Relaxed structures from a DFT study of these cases:
- Si on In's site with added H near the interface of amorphous Al2O3 on amorphous In3GaZn2O8
- Si on In's site near the interface of amorphous Al2O3 on amorphous In3GaZn2O8

They can include metastable forms and reference structures, such as a clean host or a free molecule. Learned potentials proposed many of the starting structures, and made any amorphous part.

A periodic cell (Al52Ga10In30O158Zn20), relaxed in r2SCAN:
270
Lattice="11 0 0 0 11 0 0 0 26.1985" pbc="T T T"
O 7.52 9.493 0.232
O 0.317 10.087 0.196
In 8.225 3.539 0.383
In 2.531 3.744 0.643
O 5.523 7.175 0.63
Zn 6.943 0.264 0.814
Zn 3.59 0.352 0.77
O 9.213 5.193 1.004
Ga 5.7 5.276 1.044
In 3.442 7.461 1.092
In 9.379 9.13 1.054
O 5.948 3.201 1.152
O 1.293 7.752 1.15
O 3.825 5.221 1.424
In 0.07 6.047 1.398
Zn 0.016 2.417 1.625
O 9.145 2.254 1.708
O 3.244 9.689 1.727
O 3.261 2.041 1.925
Zn 1.309 9.735 1.951
O 1.012 3.969 2.266
O 5.834 0.139 2.415
O 9.404 7.511 2.377
O 8.814 10.549 2.539
O 0.831 0.793 2.578
O 6.508 5.629 2.74
Zn 8.441 5.735 2.706
In 5.297 2.141 2.8
O 3.886 7.268 3.157
Zn 4.054 5.188 3.433
Ga 10.276 0.096 3.508
Ga 2.309 1.542 3.487
Zn 8.812 2.736 3.525
O 0.521 6.506 3.589
O 0.193 9.442 3.611
In 4.226 9.455 3.563
O 7.111 1.982 3.971
O 9.393 4.504 4.014
Ga 10.152 7.739 4.083
In 7.22 10.712 4.126
O 4.659 3.532 4.229
O 6.101 8.946 4.205
O 3.557 0.39 4.267
In 0.596 4.429 4.303
Zn 2.261 7.113 4.282
In 6.368 6.896 4.507
O 10.008 1.522 4.603
O 2.581 5.271 4.826
O 1.716 2.56 4.91
O 8.49 7.122 4.965
O 2.834 8.754 5.18
Zn 1.079 9.519 5.38
O 8.845 10.155 5.489
In 6.26 2.894 5.662
O 6.812 5.008 5.683
O 10.788 8.082 5.874
Zn 4.332 0.464 6.035
O 6.38 0.49 6.035
O 4.928 6.875 6.04
In 8.912 4.991 6.061
In 3.085 3.856 6.195
O 0.062 4.83 6.298
In 9.106 1.01 6.434
Zn 1.052 1.624 6.559
O 4.466 2.325 6.618
O 8.061 2.952 6.784
In 8.831 8.389 6.779
O 0.99 10.681 6.873
In 3.785 8.219 7.042
Zn 0.33 6.554 7.058
Zn 5.726 5.585 7.209
O 10.462 2.076 7.551
O 9.327 6.422 7.649
O 4.285 10.234 7.569
O 2.068 2.802 7.773
O 1.694 7.764 7.848
O 7.088 8.697 7.821
O 4.148 4.654 8.024
In 6.413 10.7 8.04
Ga 0.842 9.467 8.224
O 8.396 0.412 8.391
In 4.003 2.514 8.694
O 6.036 1.755 8.948
In 8.02 2.507 8.852
O 6.592 5.708 8.903
O 10.11 9.134 8.85
In 0.352 3.04 9.139
O 4.292 7.862 9.107
Zn 8.566 5.589 9.24
O 9.344 3.87 9.733
In 6.506 7.832 9.654
Zn 2.169 7.505 9.811
O 1.779 9.633 9.812
In 3.925 9.97 9.787
O 3.361 0.978 9.932
In 4.662 5.342 10.004
O 6.04 9.94 10.154
In 9.346 10.986 10.216
O 10.916 1.287 10.319
O 1.77 3.816 10.422
Ga 10.077 8.007 10.382
O 8.452 7.152 10.471
Zn 1.601 0.47 10.631
O 0.45 6.864 10.617
O 4.572 3.333 10.676
O 8.014 1.601 10.911
Zn 5.956 1.836 10.932
O 3.103 6.378 11.078
O 5.912 6.457 11.319
Ga 2.967 2.895 11.596
O 9.848 9.462 11.578
In 1.34 5.37 11.909
O 3.684 9.474 11.931
In 9.143 2.917 12.043
Zn 7.757 6.432 12.235
O 2.137 1.385 12.285
Zn 5.599 10.298 12.311
In 4.459 7.456 12.385
O 10.782 3.993 12.514
O 5.398 1.144 12.598
O 7.894 4.54 12.695
O 6.182 8.6 12.829
O 2.879 4.2 12.866
O 10.057 1.36 13.329
Ga 9.908 8.922 13.355
Ga 0.879 1.466 13.598
O 8.646 7.567 13.585
In 2.483 9.476 13.642
O 0.623 8.4 13.778
O 0.851 5.699 14.046
O 3.329 7.54 14.041
Al 10.976 4.217 14.246
Ga 5.968 1.705 14.257
O 5.562 3.614 14.252
Al 7.27 4.114 14.279
O 7.742 2.373 14.42
Zn 3.804 4.331 14.455
In 7.128 8.707 14.632
O 1.378 10.979 14.557
O 6.445 10.714 14.745
O 0.994 2.882 14.762
O 9.389 9.921 14.854
Al 0.745 7.116 15
In 9.185 1.073 15.264
O 9.582 4.422 15.315
O 7.243 5.571 15.381
O 3.091 9.408 15.734
O 4.049 5.781 15.893
O 10.187 7.267 15.895
Al 3.638 7.654 15.867
O 5.628 7.702 15.939
Al 8.936 5.974 15.97
O 5.289 1.571 16.058
O 3.036 3.54 16.299
O 1.922 6.91 16.262
Al 1.847 10.545 16.265
Al 6.214 0.113 16.445
Al 5.748 5.88 16.421
Al 9.757 8.972 16.356
Al 1.256 2.652 16.545
O 8.058 8.497 16.645
O 10.431 2.071 16.723
Al 2.397 5.218 16.713
O 7.921 0.391 16.885
O 2.095 1.154 16.885
O 0.298 9.749 16.927
Al 4.558 2.888 16.995
O 0.701 4.354 17.038
Al 9.789 3.678 17.252
O 5.711 4.221 17.27
O 5.503 9.846 17.424
Al 6.522 8.281 17.513
O 8.874 5.254 17.605
O 8.043 2.94 17.765
O 3.855 7.769 17.875
O 6.596 6.45 17.979
Al 7.261 4.493 18.12
O 2.591 10.282 18.236
Al 7.937 1.316 18.381
Al 4.077 9.422 18.355
O 4.179 2.085 18.498
O 2.565 5.331 18.467
Al 2.537 1.161 18.727
Al 0.83 9.667 18.67
O 1.435 2.614 18.782
Al 2.687 6.997 18.953
O 6.455 0.677 19.146
O 10.203 3.556 19.115
Al 1.089 4.416 19.058
O 1.314 8.051 19.168
O 6.809 8.584 19.268
O 10.13 9.151 19.255
O 9.315 0.965 19.419
O 0.043 5.816 19.437
O 0.774 0.26 19.541
Al 10.874 1.92 19.503
Al 7.196 6.853 19.709
O 7.47 4.786 19.877
Al 9.426 5.086 19.894
Al 10.642 7.493 19.903
Al 5.051 1.604 19.985
O 8.908 6.859 20.034
O 4.511 9.412 20.147
Al 6.357 10.05 20.285
Al 9.456 10.408 20.262
O 3.317 0.931 20.43
O 3.402 6.839 20.557
O 1.808 4.359 20.896
O 5.905 6.448 20.882
O 5.887 2.89 20.978
O 7.946 10.264 21.07
O 0.418 1.955 21.254
Al 6.111 4.691 21.315
Al 4.799 7.821 21.301
Al 0.932 0.244 21.445
O 5.55 0.42 21.381
O 2.046 9.867 21.544
Al 3.763 10.525 21.488
O 9.81 4.677 21.595
Al 2.911 5.543 21.637
O 0.115 7.486 21.62
O 10.393 10.449 21.731
O 6.133 8.842 21.985
Al 1.341 3.143 22.08
O 4.33 4.625 22.208
Al 6.477 1.733 22.306
Al 1.665 8.198 22.383
Al 0.07 5.797 22.497
O 3.59 8.316 22.589
O 8.14 2.324 22.683
Al 7.524 9.621 22.656
O 7.151 4.889 22.828
O 1.847 6.344 22.798
O 2.728 2.457 23.006
Al 8.797 4.135 22.953
O 0.593 4.082 23.326
O 3.952 10.954 23.296
O 0.984 0.463 23.432
Al 10.417 10.034 23.424
Al 4.106 3.446 23.514
O 8.942 8.934 23.47
O 6.995 0.12 23.574
O 5.55 2.429 23.69
O 9.767 5.916 23.742
Al 2.62 0.901 23.878
O 0.71 8.846 23.858
O 4.952 6.451 24.101
Al 6.504 5.779 24.235
Al 4.09 7.922 24.213
Al 8.503 1.528 24.253
Al 9.193 7.404 24.405
Al 5.376 10.815 24.354
O 9.795 0.349 24.564
O 9.303 3.388 24.594
O 7.501 7.134 24.845
O 5.325 9.114 24.828
Al 0.032 3.869 24.959
O 3.963 3.41 25.3
O 2.761 8.053 25.345
Al 0.498 0.629 25.351
O 2.316 0.646 25.557
Al 5.641 2.599 25.592
O 6.544 4.621 25.578
Al 0.97 8.427 25.615
O 7.422 1.805 25.65
O 5.149 0.782 25.829
O 10.217 7.781 25.786
Al 6.49 8.225 25.831
O 0.419 2.351 25.863
O 0.983 4.971 25.964
